Relaxed point defects in NaSbO3 (Pnma)

Each is one defect in a periodic cell, named by the atoms that it adds and removes. Nearby atoms may have rearranged, and its site needn't be the most stable one. Unless it was free, the lattice is the bulk crystal's, which may come from another functional.

Sb in place of one O atom (Na16O47Sb17, charge +7), loosely relaxed in r2SCAN:
80
Lattice="0 0 10.7758 -5.4616 -7.6774 5.3879 5.4616 -7.6774 5.3879" pbc="T T T"
O -0.087 -1.922 3.117
O 1.669 -3.912 3.659
Na 0.919 -5.751 4.147
O -1.165 -4.43 4.452
Sb 2.7 -3.822 5.392
Na -0.096 -1.809 5.368
O 2.382 -5.753 5.708
Sb -0.786 -5.763 6
O 0.784 -7.766 6.397
O 0.775 -3.734 6.401
O -4.43 -8.107 6.495
O -1.901 -7.187 6.843
O -1.94 -4.373 6.829
O 3.719 -7.87 7.041
O 0.032 -5.752 7.774
Na 2.63 -9.619 7.998
Na 2.946 -5.763 8.033
Sb 5.392 -7.656 8.116
Na -2.992 -9.538 8.18
Sb 0.147 -7.762 8.301
Sb 0.154 -3.745 8.308
Na -2.726 -5.765 8.447
O 0.226 -9.64 8.641
O 0.242 -1.867 8.66
O 1.573 -12.014 9.229
O -3.884 -7.5 9.189
O 1.736 -7.293 9.205
O 1.735 -4.242 9.206
O -1.166 -7.358 9.649
O -1.164 -4.151 9.649
O -1.155 -11.844 9.699
O 4.383 -7.271 9.747
O 3.036 -9.54 10.25
O -2.657 -9.596 10.458
Na 0.071 -13.429 10.732
Sb 2.521 -11.274 10.7
Na 0.201 -5.756 10.749
Sb -2.795 -7.673 10.812
Sb 2.807 -7.622 10.838
Na -0.368 -9.625 10.857
Na -0.373 -1.873 10.868
O -2.895 -5.755 11.157
O 2.607 -5.759 11.4
O 1.117 -8.098 11.731
O 1.107 -3.423 11.722
O 1.01 -11.097 11.862
O -4.318 -8.037 11.979
O -1.752 -11.323 12.443
O 3.869 -8.185 12.403
O -1.643 -7.92 12.404
O -1.659 -3.607 12.425
O 0.033 -13.438 12.981
O -0.024 -5.762 13.012
Sb 0.051 -7.747 13.306
Sb 0.047 -3.767 13.304
Na -2.834 -9.566 13.376
Na -2.48 -5.758 13.43
Sb -0.068 -11.536 13.502
Sb 5.42 -7.647 13.483
Na 2.466 -9.651 13.564
Na 3.058 -5.756 13.575
O -0.077 -9.589 13.895
O 1.668 -7.592 14.443
O 1.592 -11.69 14.556
O -3.888 -7.167 14.637
O -1.073 -11.925 15.135
O 4.309 -7.346 15.092
O -1.167 -7.098 15.231
O -2.44 -9.665 15.62
O 2.802 -9.597 15.843
Na 0.235 -13.439 16.15
Na -0.099 -9.696 16.142
Sb -2.935 -7.931 16.095
Sb -2.654 -11.577 16.224
Sb 2.664 -11.517 16.198
Sb 2.697 -7.689 16.166
O 1.132 -11.155 17.352
O -1.601 -11.009 17.791
O -0.186 -13.435 18.373
Sb -0.045 -11.542 18.864

Sb in place of one O atom (Na16O47Sb17, charge +2, atomic moments summing to 0.8 μB), loosely relaxed in r2SCAN:
80
Lattice="0 0 10.7758 -5.4616 -7.6774 5.3879 5.4616 -7.6774 5.3879" pbc="T T T"
Sb 0.014 -0.021 2.708
O 0.147 -1.924 3.159
O 1.681 -4.194 3.681
O -0.952 -4.225 4.206
Sb 2.698 -3.868 5.338
Na 0.238 -5.777 5.411
Na -0.184 -1.927 5.423
O 2.652 -5.756 5.826
O 1.039 -3.592 6.422
O -4.373 -7.993 6.473
O 1.129 -7.969 6.471
O -1.572 -8.104 6.992
O 3.874 -7.934 6.955
Sb -3.207 -5.057 7.148
O -1.673 -3.548 7.151
O -0.237 -5.791 7.72
Na 2.487 -9.461 7.851
Na -2.961 -9.577 8.052
Sb 0.014 -7.741 8.087
Na 2.939 -5.808 8.08
Sb 0.018 -3.826 8.111
O 0.233 -9.657 8.484
O 0.163 -1.91 8.53
O 1.633 -11.94 8.807
Na -1.971 -5.898 9.122
O 1.638 -4.222 9.136
O -3.792 -7.343 9.182
O 1.61 -7.305 9.163
O 4.351 -7.236 9.643
O -1.072 -11.811 9.676
O -1.007 -7.594 9.814
O -1.037 -4.09 9.813
O 2.946 -9.514 10.065
Sb 2.783 -11.405 10.265
O -2.666 -9.652 10.305
Na -0.007 -13.529 10.646
Sb 2.743 -7.642 10.744
Na 0.296 -5.808 10.677
Na -0.231 -9.651 10.754
Sb -2.733 -7.778 10.825
Sb 2.696 -3.847 10.76
Na -0.255 -1.856 10.77
O -2.785 -5.78 11.175
O 2.552 -5.752 11.274
O 1.098 -3.402 11.784
O 1.163 -8.128 11.864
O -4.349 -8.037 11.855
O 1.012 -11.228 12.023
O 3.875 -8.119 12.279
O -1.735 -11.178 12.4
O -1.639 -8.053 12.429
O -1.65 -3.462 12.442
O -0.088 -5.758 12.871
O 0.042 -13.383 12.989
Na -3.031 -9.591 13.383
Na 2.492 -9.527 13.44
Sb 5.43 -7.679 13.425
Sb 0.017 -7.648 13.439
Na -2.466 -5.908 13.407
Sb 0.069 -3.841 13.374
Na 2.934 -5.801 13.5
Sb -0.205 -11.402 13.556
O 0.085 -9.552 14.025
O 1.66 -11.844 14.467
O 1.607 -7.32 14.542
O -3.928 -7.264 14.564
O 4.277 -7.378 14.992
O -1.115 -7.25 15.032
O -1.15 -11.968 15.114
O -2.577 -9.628 15.599
O 2.824 -9.588 15.713
Na 0.301 -13.457 16.087
Sb -2.726 -7.757 16.121
Sb 2.717 -7.668 16.133
Sb 2.741 -11.478 16.219
Na -0.224 -9.511 16.249
O 1.003 -11.232 17.065
O -1.676 -11.117 17.733
O -0.258 -13.459 18.294
Sb -0.07 -11.542 18.736

Sb in place of one O atom (Na16O47Sb17, charge +4, atomic moments summing to 0.8 μB), loosely relaxed in r2SCAN:
80
Lattice="0 0 10.7758 -5.4616 -7.6774 5.3879 5.4616 -7.6774 5.3879" pbc="T T T"
O 0.172 -1.958 3.195
O 1.604 -4.237 3.735
O -1.085 -4.256 4.268
Sb 2.697 -3.853 5.327
Na 0.251 -5.763 5.382
Na -0.151 -1.902 5.454
O 2.703 -5.754 5.841
O 1.103 -7.965 6.438
O 1.1 -3.545 6.436
O -4.318 -7.649 6.487
O 3.846 -8.066 6.922
O -1.645 -7.987 6.956
O -1.656 -3.521 6.952
Sb -3.523 -5.774 7.358
O -0.198 -5.755 7.683
Na 2.449 -9.549 7.928
Na -2.908 -9.635 8.041
Sb 5.316 -7.806 8.135
Sb 0.024 -7.712 8.053
Na 2.891 -5.757 8.102
Sb 0.025 -3.802 8.051
O 0.187 -9.626 8.469
O 0.187 -1.892 8.477
O -3.851 -7.263 9.082
Na -1.813 -5.756 9.136
O 1.612 -4.201 9.15
O 1.597 -11.916 9.171
O 1.607 -7.306 9.158
O -1.146 -11.781 9.632
O 4.309 -7.245 9.672
O -1.033 -7.563 9.761
O -1.032 -3.948 9.756
O 2.904 -9.519 10.158
O -2.719 -9.612 10.284
Na -0.035 -13.437 10.56
Sb 2.802 -11.35 10.613
Na -0.254 -9.653 10.73
Na 0.303 -5.752 10.674
Na -0.252 -1.86 10.734
Sb -2.714 -7.739 10.815
Sb 2.704 -7.639 10.77
Sb 2.706 -3.866 10.769
O -2.734 -5.756 11.13
O 2.544 -5.752 11.29
O 1.138 -8.155 11.848
O -4.367 -7.946 11.799
O 1.159 -11.564 11.852
O 1.134 -3.362 11.85
O -1.607 -11.127 12.313
O 3.865 -8.066 12.3
O -1.638 -8.056 12.423
O -1.639 -3.463 12.429
O -0.133 -5.758 12.869
O -0.06 -13.435 13.01
Na -3.01 -9.644 13.321
Na 2.556 -9.552 13.432
Sb 5.437 -7.669 13.416
Sb 0.026 -7.644 13.406
Na -2.515 -5.759 13.436
Sb 0.024 -3.874 13.41
Sb -0.137 -11.392 13.523
Na 2.965 -5.756 13.507
O 0.184 -9.561 13.964
O 1.616 -11.935 14.458
O -3.87 -7.278 14.543
O 1.607 -7.281 14.512
O 4.315 -7.413 15.018
O -1.076 -7.267 15.031
O -1.148 -11.943 15.061
O -2.559 -9.664 15.553
O 2.739 -9.584 15.676
Sb -2.659 -7.823 15.999
Na 0.258 -13.434 16.132
Sb 2.697 -7.661 16.102
Sb 2.748 -11.454 16.204
Na -0.15 -9.61 16.23
O 1.096 -11.25 17.19
O -1.598 -11.127 17.695
O -0.17 -13.435 18.376
Sb -0.025 -11.525 18.806

Sb in place of one O atom (Na16O47Sb17, charge +6, atomic moments summing to 0.9 μB), loosely relaxed in r2SCAN:
80
Lattice="0 0 10.7758 -5.4616 -7.6774 5.3879 5.4616 -7.6774 5.3879" pbc="T T T"
O -0.082 -1.888 3.098
O 1.643 -3.858 3.681
O -1.182 -4.3 4.312
Sb 2.686 -3.805 5.4
Na -0.117 -1.814 5.359
O 2.353 -5.754 5.713
Sb -0.574 -5.767 5.959
O -4.379 -8.039 6.499
O 0.862 -7.857 6.456
O 0.852 -3.643 6.461
O -1.77 -7.204 6.796
O -1.816 -4.373 6.771
O 3.738 -7.874 7.029
O 0.076 -5.755 7.842
Na 2.598 -9.586 8.005
Sb -0.05 -11.537 8.098
Sb 5.391 -7.641 8.121
Na 2.916 -5.765 8.051
Na -3.031 -9.545 8.155
Sb 0.121 -7.76 8.31
Sb 0.134 -3.753 8.317
Na -2.67 -5.766 8.381
O 0.185 -9.641 8.663
O 0.198 -1.87 8.679
O 1.555 -12.012 9.234
O -3.884 -7.459 9.185
O 1.721 -7.323 9.225
O 1.73 -4.208 9.222
O -1.175 -11.866 9.7
O -1.179 -7.34 9.661
O -1.176 -4.172 9.658
O 4.364 -7.271 9.753
O 3.005 -9.528 10.266
O -2.638 -9.584 10.43
Na 0.082 -13.432 10.736
Sb 2.574 -11.297 10.679
Sb -2.805 -7.67 10.81
Na 0.196 -5.758 10.766
Na -0.345 -9.646 10.896
Sb 2.782 -7.626 10.855
Na -0.344 -1.859 10.905
O -2.91 -5.755 11.185
O 2.592 -5.759 11.409
O 1.093 -8.084 11.778
O 1.084 -3.438 11.772
O 1.07 -11.15 11.872
O -4.342 -8.043 11.968
O -1.731 -11.315 12.428
O 3.854 -8.171 12.416
O -1.672 -7.954 12.39
O -1.687 -3.572 12.406
O -0.016 -13.436 12.978
O -0.055 -5.762 13.012
Na -2.864 -9.598 13.387
Sb -0.018 -7.751 13.352
Na -2.505 -5.757 13.436
Sb -0.023 -3.763 13.353
Sb -0.068 -11.547 13.506
Na 2.431 -9.643 13.539
Sb 5.415 -7.653 13.491
Na 3.1 -5.756 13.564
O -0.076 -9.62 13.881
O 1.638 -7.648 14.466
O 1.591 -11.73 14.553
O -3.903 -7.176 14.637
Na 1.049 -5.751 14.803
O -1.089 -11.919 15.144
O 4.287 -7.323 15.088
O -1.192 -7.217 15.093
O -2.474 -9.675 15.644
O 2.829 -9.61 15.816
Na -0.127 -9.693 16.14
Sb -2.883 -7.906 16.077
Na 0.216 -13.436 16.156
Sb -2.679 -11.573 16.243
Sb 2.655 -11.519 16.195
Sb 2.685 -7.708 16.173
O 1.111 -11.148 17.345
O -1.615 -11.023 17.806
O -0.175 -13.435 18.375

Sb in place of one Na atom (Na15O48Sb17, charge +4), loosely relaxed in r2SCAN:
80
Lattice="0 0 10.7758 -5.4616 -7.6774 5.3879 5.4616 -7.6774 5.3879" pbc="T T T"
Sb -0.006 -3.833 2.695
O 0.122 -1.854 3.192
O 1.615 -4.157 3.75
O -1.105 -4.154 4.295
Na 0.197 -5.758 5.306
Sb 2.717 -3.858 5.359
Sb -2.714 -3.833 5.364
Na -0.235 -1.947 5.431
O -2.87 -5.756 5.796
O 2.566 -5.756 5.833
O 1.156 -8.084 6.475
O -4.299 -8.028 6.484
O 1.15 -3.432 6.471
O -1.617 -7.987 7.001
O 3.844 -8.023 6.972
O -1.624 -3.532 7.012
O -0.051 -5.76 7.58
Na -2.966 -9.622 7.977
Sb 0.029 -7.663 8.049
Sb 5.455 -7.669 8.005
Na -2.441 -5.757 8.049
Sb -0.027 -11.456 8.078
Na 2.533 -9.533 8.078
Na 2.889 -5.756 8.068
Sb 0.029 -3.852 8.05
Sb -0.026 -0.058 8.076
O 0.171 -9.574 8.531
O 0.169 -1.938 8.528
O 1.591 -11.863 9.11
O 1.654 -7.329 9.177
O 1.657 -4.185 9.169
O -3.981 -7.089 9.309
O -1.116 -11.912 9.649
O -1.128 -7.278 9.658
O -1.124 -4.239 9.663
O 4.468 -7.118 9.821
O -2.586 -9.607 10.234
O 2.894 -9.563 10.298
Na 0.254 -13.435 10.7
Na 0.249 -5.76 10.719
Na -0.168 -9.643 10.784
Sb -2.639 -7.753 10.77
Sb 2.685 -7.663 10.822
Sb 2.684 -3.852 10.823
Sb -2.637 -3.763 10.771
Na -0.166 -1.868 10.782
O -3.034 -5.755 11.239
O 2.568 -5.756 11.318
O -4.449 -7.802 11.697
O 1.158 -11.165 11.87
O 1.067 -8.054 11.862
O 1.062 -3.461 11.859
O -1.625 -11.178 12.372
O -1.667 -8.031 12.415
O 3.841 -8.05 12.377
O -1.67 -3.483 12.423
O -0.167 -13.437 12.952
O -0.173 -5.759 12.981
Sb -0.008 -11.523 13.395
Na 2.497 -9.567 13.365
Na -2.927 -9.657 13.468
Sb -0.005 -7.683 13.471
Na -2.492 -5.76 13.547
Na 2.921 -5.757 13.548
O 0.125 -9.657 13.966
O 1.612 -7.357 14.532
O -3.87 -7.335 14.504
O 1.48 -12.104 14.691
O 4.344 -7.279 15.032
O -1.106 -7.362 15.069
O -0.993 -12.075 15.21
O 2.875 -9.59 15.621
O -2.564 -9.634 15.691
Sb 0.412 -13.431 16.067
Sb -2.712 -7.682 16.139
Sb 2.718 -7.657 16.134
Na -0.233 -9.564 16.206
O 1.007 -11.389 17.082
O -1.627 -11.15 17.775
O -0.145 -13.436 18.064

Sb in place of one Na atom (Na15O48Sb17, charge +2), loosely relaxed in r2SCAN:
80
Lattice="0 0 10.7758 -5.4616 -7.6774 5.3879 5.4616 -7.6774 5.3879" pbc="T T T"
Sb -0.014 -0.023 2.628
O 0.146 -1.912 3.152
O 1.62 -4.189 3.753
O -1.106 -4.178 4.293
Na 0.212 -5.759 5.309
Sb -2.715 -3.841 5.375
Sb 2.715 -3.849 5.367
Na -0.225 -1.903 5.412
O -2.868 -5.756 5.839
O 2.573 -5.756 5.858
O 1.124 -8.068 6.461
O -4.326 -8.031 6.466
O 1.126 -3.441 6.464
O -1.628 -8.013 7.003
O 3.841 -8.038 6.954
O -1.631 -3.504 7.008
O -0.111 -5.759 7.567
Na -2.953 -9.643 7.985
Sb -0.008 -11.478 8.114
Na 2.529 -9.564 8.062
Sb 0.009 -7.667 8.051
Na -2.498 -5.757 8.102
Na 2.935 -5.757 8.109
Sb 0.008 -3.848 8.05
Sb -0.012 -0.035 8.118
O 0.152 -9.579 8.547
O 0.154 -1.931 8.54
O 1.624 -11.842 9.145
O 1.609 -7.319 9.163
O 1.611 -4.191 9.156
O -3.936 -7.238 9.251
O -1.118 -11.876 9.684
O -1.117 -7.302 9.661
O 4.332 -7.346 9.651
O -1.115 -4.207 9.663
O -2.606 -9.603 10.249
O 2.867 -9.595 10.307
Na 0.234 -13.434 10.729
Na 0.249 -5.756 10.706
Na -0.194 -9.61 10.805
Sb -2.669 -7.724 10.757
Sb 2.703 -7.687 10.767
Sb -2.672 -3.79 10.76
Sb 2.706 -3.829 10.767
Na -0.194 -1.909 10.801
O -2.921 -5.755 11.213
O 2.68 -5.756 11.229
O 1.097 -8.011 11.849
O -4.402 -7.861 11.788
O 1.099 -3.505 11.849
O 1.132 -11.167 11.85
O -1.62 -11.158 12.348
O -1.637 -8.042 12.385
O 3.869 -8.006 12.353
O -1.632 -3.473 12.388
O -0.138 -13.439 13
O -0.167 -5.76 12.965
Sb -0.01 -11.496 13.407
Na 2.509 -9.551 13.375
Na -2.929 -9.637 13.454
Sb -0.002 -7.671 13.464
Na -2.525 -5.762 13.514
Na 2.95 -5.756 13.501
Sb -0.002 -3.845 13.464
O 0.146 -9.601 13.925
O -3.845 -7.35 14.546
O 1.617 -7.326 14.534
O 1.53 -11.951 14.628
O -1.127 -11.855 15.04
O -1.109 -7.338 15.067
O 4.338 -7.314 15.073
O 2.858 -9.591 15.637
O -2.59 -9.601 15.695
Sb 0.321 -13.451 16.14
Sb 2.713 -7.666 16.143
Na -0.223 -9.61 16.186
Sb -2.714 -7.675 16.153
O 1.068 -11.306 17.183
O -1.594 -11.191 17.749
O -0.093 -13.438 18.39

Sb in place of one Na atom (Na15O48Sb17, charge +3, atomic moments summing to 0.9 μB), loosely relaxed in r2SCAN:
80
Lattice="0 0 10.7758 -5.4616 -7.6774 5.3879 5.4616 -7.6774 5.3879" pbc="T T T"
O 0.136 -1.887 3.169
O 1.613 -4.177 3.755
O -1.11 -4.17 4.29
Na 0.202 -5.759 5.305
Sb 2.714 -3.855 5.365
Sb -2.715 -3.837 5.37
Na -0.23 -1.922 5.42
O -2.872 -5.757 5.818
O 2.568 -5.756 5.853
O 1.139 -8.081 6.469
O -4.311 -8.037 6.476
O 1.139 -3.431 6.469
O -1.623 -8 7.002
O 3.841 -8.031 6.964
O -1.627 -3.518 7.009
O -0.087 -5.759 7.57
Na -2.958 -9.636 7.977
Sb 0.019 -7.664 8.05
Sb 5.452 -7.687 8.009
Sb -0.021 -11.469 8.1
Na 2.533 -9.545 8.075
Na -2.47 -5.757 8.075
Na 2.924 -5.757 8.097
Sb 0.018 -3.851 8.05
Sb -0.022 -0.043 8.101
O 0.162 -9.577 8.539
O 0.163 -1.933 8.532
O 1.606 -11.847 9.132
O 1.628 -7.322 9.169
O 1.631 -4.188 9.161
O -3.962 -7.164 9.282
O -1.12 -11.896 9.67
O -1.121 -7.292 9.659
O 4.39 -7.237 9.723
O -1.118 -4.218 9.663
O -2.597 -9.605 10.239
O 2.886 -9.579 10.302
Na 0.246 -13.434 10.712
Na 0.251 -5.756 10.71
Na -0.181 -9.627 10.797
Sb -2.653 -7.737 10.761
Sb 2.694 -7.676 10.791
Sb -2.655 -3.777 10.764
Sb 2.696 -3.841 10.792
Na -0.18 -1.893 10.793
O -2.966 -5.754 11.224
O 2.628 -5.757 11.272
O -4.431 -7.82 11.74
O 1.148 -11.16 11.864
O 1.083 -8.032 11.855
O 1.083 -3.485 11.854
O -1.622 -11.168 12.359
O -1.652 -8.043 12.397
O 3.856 -8.025 12.363
O -1.649 -3.47 12.402
O -0.143 -13.438 12.972
O -0.175 -5.759 12.969
Sb -0.01 -11.508 13.401
Na 2.504 -9.557 13.366
Na -2.927 -9.651 13.466
Sb -0.005 -7.676 13.466
Na -2.513 -5.761 13.534
Na 2.932 -5.756 13.523
Sb -0.005 -3.839 13.466
O 0.136 -9.625 13.943
O -3.858 -7.347 14.528
O 1.61 -7.336 14.537
O 1.5 -12.03 14.665
O -1.07 -11.964 15.112
O -1.111 -7.347 15.064
O 4.338 -7.294 15.056
O 2.865 -9.589 15.627
O -2.572 -9.618 15.693
Sb 0.394 -13.444 16.107
Sb -2.714 -7.679 16.146
Sb 2.714 -7.661 16.14
Na -0.228 -9.592 16.195
O 1.034 -11.355 17.133
O -1.609 -11.172 17.76
O -0.113 -13.436 18.255

One Na vacancy (Na39O120Sb40, charge -1), relaxed in r2SCAN:
199
Lattice="5.4616 7.6774 -10.7758 5.4616 -7.6774 -10.7758 -10.9233 7.6774 -5.3879" pbc="T T T"
Na 2.513 5.765 -24.289
Sb 0.01 7.698 -24.214
O 0.128 5.755 -23.772
O 4.348 3.487 -22.643
O -1.118 8.013 -22.643
O 2.871 5.757 -22.024
Na 5.684 1.919 -21.598
Sb 2.734 3.844 -21.551
Sb -2.707 7.691 -21.551
Na -0.222 5.755 -21.506
O 8.063 1.919 -21.066
O -2.911 9.597 -21.064
O 1.116 4.175 -20.461
O 1.159 7.244 -20.428
O 9.322 -0.346 -19.948
O -1.614 4.182 -19.949
O 3.854 4.185 -19.943
O -1.617 7.314 -19.941
O -0.129 1.919 -19.326
O 5.333 1.919 -19.334
O -0.126 9.596 -19.331
Sb 5.468 0.001 -18.854
Sb -0.003 3.844 -18.854
Sb 5.468 3.838 -18.855
Na -2.952 5.754 -18.907
Na 2.511 5.762 -18.911
Sb 0.009 7.694 -18.888
Na -2.511 1.919 -18.809
Na 2.949 1.92 -18.811
Na 8.432 1.919 -18.795
Na -2.497 9.596 -18.811
O 0.122 5.761 -18.379
O 1.612 0.348 -17.762
O 7.076 0.349 -17.767
O -3.85 3.488 -17.768
O 1.612 3.491 -17.762
O 7.077 3.491 -17.768
O -3.847 8.031 -17.767
O 1.613 8.029 -17.762
O -3.846 11.163 -17.768
O -1.124 0.35 -17.253
O 4.342 0.351 -17.254
O -1.123 3.488 -17.252
O 4.343 3.488 -17.253
O -1.114 8.022 -17.261
O -1.114 11.17 -17.261
O 2.865 -1.919 -16.643
O 8.32 -1.921 -16.637
O -2.602 5.758 -16.642
O 2.865 5.757 -16.643
Sb -2.735 -0.002 -16.157
Sb 2.732 -0.001 -16.162
Na -5.239 1.919 -16.21
Na 0.215 1.919 -16.21
Na 5.681 1.92 -16.212
Sb -2.735 3.84 -16.157
Sb 2.732 3.839 -16.162
Sb -2.719 7.678 -16.168
Sb 2.731 7.678 -16.167
Na -5.234 9.597 -16.21
Na 0.219 9.596 -16.22
Sb -2.719 11.515 -16.168
Na 5.248 -1.919 -16.116
Na -0.216 5.761 -16.118
Na 5.248 5.757 -16.116
O -2.856 1.919 -15.683
O 2.603 1.919 -15.683
O -2.852 9.596 -15.686
O 6.579 -3.493 -15.073
O 1.124 -0.352 -15.068
O 6.588 -0.355 -15.073
O -4.346 -0.344 -15.073
O -4.347 4.182 -15.074
O 1.123 4.19 -15.068
O 6.588 4.193 -15.074
O -4.332 7.33 -15.073
O 1.125 7.326 -15.068
O -4.332 11.863 -15.074
O 3.851 -3.489 -14.561
O -1.599 -0.356 -14.569
O 3.854 -0.351 -14.561
O -1.599 4.194 -14.569
O 3.854 4.189 -14.561
O -1.606 7.325 -14.558
O 3.852 7.327 -14.562
O -1.605 11.867 -14.558
O -5.585 1.919 -13.962
O -0.123 1.919 -13.947
O 5.329 1.919 -13.948
O -5.586 9.596 -13.946
O -0.121 9.596 -13.948
Sb 0.007 -3.839 -13.466
Sb 5.462 -3.84 -13.471
Na 2.517 -1.92 -13.515
Sb -0.001 -0.001 -13.463
Sb 5.471 0 -13.476
Sb -0.001 3.839 -13.463
Sb 5.471 3.838 -13.476
Na -2.95 5.75 -13.513
Na 2.517 5.759 -13.515
Sb -5.454 7.674 -13.469
Sb 0.006 7.677 -13.466
Sb -5.454 11.519 -13.47
Na -2.498 1.919 -13.418
Na 2.956 1.92 -13.42
Sb -5.452 3.818 -13.439
Na -2.503 9.596 -13.421
O 0.14 -1.921 -12.99
O 5.593 -1.92 -12.991
O -5.334 5.761 -12.995
O 0.14 5.76 -12.99
O 5.593 5.759 -12.991
O 1.618 -4.189 -12.373
O -3.785 0.295 -12.436
O 1.618 0.35 -12.379
O -3.783 3.547 -12.438
O 1.619 3.49 -12.379
O -3.845 8.03 -12.379
O 1.618 8.028 -12.373
O -3.844 11.165 -12.38
O 4.344 -4.192 -11.869
O -1.113 0.342 -11.864
O 4.35 0.35 -11.87
O -6.577 3.504 -11.865
O -1.112 3.497 -11.863
O 4.35 3.489 -11.869
O -6.579 8.03 -11.868
O -1.114 8.029 -11.868
O 4.344 8.031 -11.87
O -6.577 11.164 -11.868
O 2.87 -1.92 -11.253
O 2.87 5.759 -11.253
O -2.59 5.758 -11.248
Sb 2.739 -3.839 -10.766
Sb -2.76 0.022 -10.778
Sb 2.738 0 -10.778
Na 0.21 1.919 -10.821
Sb -8.169 3.824 -10.775
Sb -2.76 3.817 -10.778
Sb 2.738 3.839 -10.778
Sb -2.728 7.671 -10.775
Sb 2.739 7.677 -10.766
Na -5.235 9.597 -10.822
Na -0.225 -1.911 -10.727
Na 5.251 -1.924 -10.72
Na -0.225 5.749 -10.727
Na -5.688 5.756 -10.727
Na 5.251 5.762 -10.72
O -2.79 1.919 -10.277
O 2.605 1.919 -10.299
O -8.324 9.597 -10.301
O -2.852 9.597 -10.302
O 1.12 -3.485 -9.686
O 1.13 -0.353 -9.685
O 1.129 4.191 -9.686
O -4.303 4.271 -9.652
O -4.346 7.34 -9.685
O 1.121 7.323 -9.685
O 3.86 -3.493 -9.171
O -1.602 -0.351 -9.181
O 3.856 -0.348 -9.176
O -7.077 4.2 -9.167
O -1.602 4.188 -9.181
O 3.856 4.186 -9.175
O -7.076 7.332 -9.174
O -1.608 7.33 -9.168
O -0.117 1.919 -8.554
Na 2.523 -1.923 -8.126
Sb -0.001 -0.002 -8.089
Sb -5.452 3.821 -8.112
Sb -0.001 3.84 -8.089
Na -8.413 5.761 -8.132
Na -2.951 5.752 -8.135
Na 2.523 5.762 -8.126
Sb -5.464 7.671 -8.078
Na -2.505 1.919 -8.028
Na 2.958 1.919 -8.033
O 0.134 -1.92 -7.604
O -5.34 5.754 -7.603
O 0.134 5.758 -7.604
O 1.613 0.349 -6.994
O -3.848 3.487 -6.986
O 1.613 3.49 -6.995
O -9.312 8.028 -6.991
O -1.116 0.349 -6.479
O -1.115 3.49 -6.478
O 2.857 -1.918 -5.861
O -8.064 5.758 -5.867
Sb 2.731 -0.002 -5.391
Na 0.223 1.919 -5.443
Sb -2.73 3.838 -5.391
Sb 2.731 3.841 -5.391
Na -5.678 5.754 -5.343
O -2.857 1.919 -4.907
O 1.118 -0.347 -4.297
O -4.337 4.189 -4.293
O -0.13 1.919 -3.175
Sb 0.001 0.001 -2.695
Na -2.508 1.919 -2.643
